Relaxed surfaces of Ti3CrCo2 (Cmmm)

Miller indices refer to the conventional cell with roughly a = 4.2 Å, b = 12.6 Å, c = 3.0 Å. A slab's termination, or an adsorbate's site, needn't be the most stable one. Unless it was free, the lattice is the bulk crystal's, which may come from another functional.

A (010) slab (4 Co, 2 Cr and 6 Ti atoms, net moment 2.9 μB), relaxed in RPBE:
12
Lattice="3.0415 0 0 0 4.2315 0 0 0 25.3605" pbc="T T F"
Ti 0 2.116 7.323
Co 1.521 0 7.542
Ti 0 0 9.458
Cr 1.521 2.116 9.472
Co 1.521 0 11.642
Ti 0 2.116 11.605
Co 1.521 2.116 13.718
Ti 0 0 13.756
Cr 1.521 0 15.889
Ti 0 2.116 15.903
Co 1.521 2.116 17.819
Ti 0 0 18.037

A (010) slab with H added as an adsorbate (16 Co, 8 Cr, 1 H and 24 Ti atoms, net moment 11.2 μB), relaxed in RPBE with the first 24 atoms held:
49
Lattice="6.0829 4.2315 0 -6.0829 4.2315 0 0 0 25.3605" pbc="T T F"
Ti -3.041 2.116 6.073
Ti 0 2.116 6.073
Ti 3.041 2.116 6.073
Ti 0 6.347 6.073
Co -4.562 4.232 6.292
Co -1.521 4.232 6.292
Co 1.521 4.232 6.292
Co 4.562 4.232 6.292
Ti 0 0 8.208
Cr -1.521 2.116 8.222
Cr 1.521 2.116 8.222
Ti -3.041 4.232 8.208
Ti 0 4.232 8.208
Ti 3.041 4.232 8.208
Cr -1.521 6.347 8.222
Cr 1.521 6.347 8.222
Ti -3.041 2.116 10.355
Ti 0 2.116 10.355
Ti 3.041 2.116 10.355
Co -4.562 4.232 10.392
Co -1.521 4.232 10.392
Co 1.521 4.232 10.392
Co 4.562 4.232 10.392
Ti 0 6.347 10.355
Ti 0 0 12.503
Co -1.522 2.113 12.459
Co 1.521 2.117 12.462
Ti -3.041 4.231 12.503
Ti 0.001 4.229 12.5
Ti 3.04 4.229 12.5
Co -1.52 6.344 12.459
Co 1.521 6.346 12.462
Cr -4.562 4.218 14.637
Cr -1.511 4.228 14.625
Cr 1.521 4.243 14.649
Cr 4.553 4.228 14.625
Ti -0.004 6.342 14.637
Ti 3.046 6.342 14.637
Ti 0.004 2.112 14.653
Ti 3.038 2.112 14.653
Co -1.487 2.098 16.549
Co -1.554 6.329 16.549
Co 1.521 2.114 16.565
Co 1.521 6.31 16.61
Ti -3.056 4.21 16.795
Ti -0.002 4.242 16.792
Ti 3.043 4.242 16.792
Ti 0.015 8.442 16.795
H -4.562 3.192 17.826

A (010) slab with H added as an adsorbate (16 Co, 8 Cr, 1 H and 24 Ti atoms, net moment 11.3 μB), relaxed in RPBE with the first 24 atoms held:
49
Lattice="6.0829 4.2315 0 -6.0829 4.2315 0 0 0 25.3605" pbc="T T F"
Ti -3.041 2.116 6.073
Ti 0 2.116 6.073
Ti 3.041 2.116 6.073
Ti 0 6.347 6.073
Co -4.562 4.232 6.292
Co -1.521 4.232 6.292
Co 1.521 4.232 6.292
Co 4.562 4.232 6.292
Ti 0 0 8.208
Cr -1.521 2.116 8.222
Cr 1.521 2.116 8.222
Ti -3.041 4.232 8.208
Ti 0 4.232 8.208
Ti 3.041 4.232 8.208
Cr -1.521 6.347 8.222
Cr 1.521 6.347 8.222
Ti -3.041 2.116 10.355
Ti 0 2.116 10.355
Ti 3.041 2.116 10.355
Co -4.562 4.232 10.392
Co -1.521 4.232 10.392
Co 1.521 4.232 10.392
Co 4.562 4.232 10.392
Ti 0 6.347 10.355
Ti 0 0 12.506
Co -1.518 2.116 12.463
Co 1.521 2.116 12.465
Ti -3.041 4.234 12.499
Ti 0 4.232 12.506
Ti 3.041 4.229 12.499
Co -1.521 6.347 12.465
Co 1.518 6.347 12.463
Ti -3.041 2.116 14.62
Ti 3.041 2.116 14.65
Cr -4.561 4.231 14.64
Cr -1.522 4.231 14.64
Cr 1.522 4.232 14.64
Cr 4.561 4.232 14.64
Ti 0.003 2.116 14.652
Ti -0.003 6.347 14.652
Co -1.577 2.116 16.59
Co 1.514 2.116 16.573
Co -1.514 6.347 16.573
Co 1.577 6.347 16.59
Ti 0 0 16.789
Ti 0 4.232 16.789
Ti 3.041 4.213 16.804
Ti -3.041 4.25 16.804
H -3.041 2.116 17.581

A (010) slab with OH added as an adsorbate (16 Co, 8 Cr, 1 H, 1 O and 24 Ti atoms, net moment 11.2 μB), relaxed in RPBE with the first 24 atoms held:
50
Lattice="6.0829 4.2315 0 -6.0829 4.2315 0 0 0 25.3605" pbc="T T F"
Ti -3.041 2.116 6.073
Ti 0 2.116 6.073
Ti 3.041 2.116 6.073
Ti 0 6.347 6.073
Co -4.562 4.232 6.292
Co -1.521 4.232 6.292
Co 1.521 4.232 6.292
Co 4.562 4.232 6.292
Ti 0 0 8.208
Cr -1.521 2.116 8.222
Cr 1.521 2.116 8.222
Ti -3.041 4.232 8.208
Ti 0 4.232 8.208
Ti 3.041 4.232 8.208
Cr -1.521 6.347 8.222
Cr 1.521 6.347 8.222
Ti -3.041 2.116 10.355
Ti 0 2.116 10.355
Ti 3.041 2.116 10.355
Co -4.562 4.232 10.392
Co -1.521 4.232 10.392
Co 1.521 4.232 10.392
Co 4.562 4.232 10.392
Ti 0 6.347 10.355
Ti -0.002 0.004 12.506
Co -1.519 2.12 12.457
Co 1.521 2.113 12.473
Ti -3.039 4.236 12.506
Ti -0.001 4.231 12.499
Ti 3.043 4.231 12.499
Co 1.521 6.349 12.462
Co -1.523 6.352 12.457
Ti -3.037 2.123 14.643
Cr -1.513 4.237 14.615
Cr 1.521 4.223 14.639
Cr 4.554 4.237 14.615
Ti -0.004 6.355 14.643
Ti -0.009 2.119 14.653
Cr -4.562 4.248 14.666
Ti -3.032 6.35 14.653
Co 1.521 6.293 16.528
Co -1.564 2.142 16.558
Co 1.521 2.243 16.621
Co -1.478 6.374 16.558
Ti -0.003 0.011 16.829
Ti -3.038 4.242 16.829
Ti -0.018 4.239 16.784
Ti 3.059 4.239 16.784
O -4.562 5.003 18.067
H -4.562 5.257 19.002
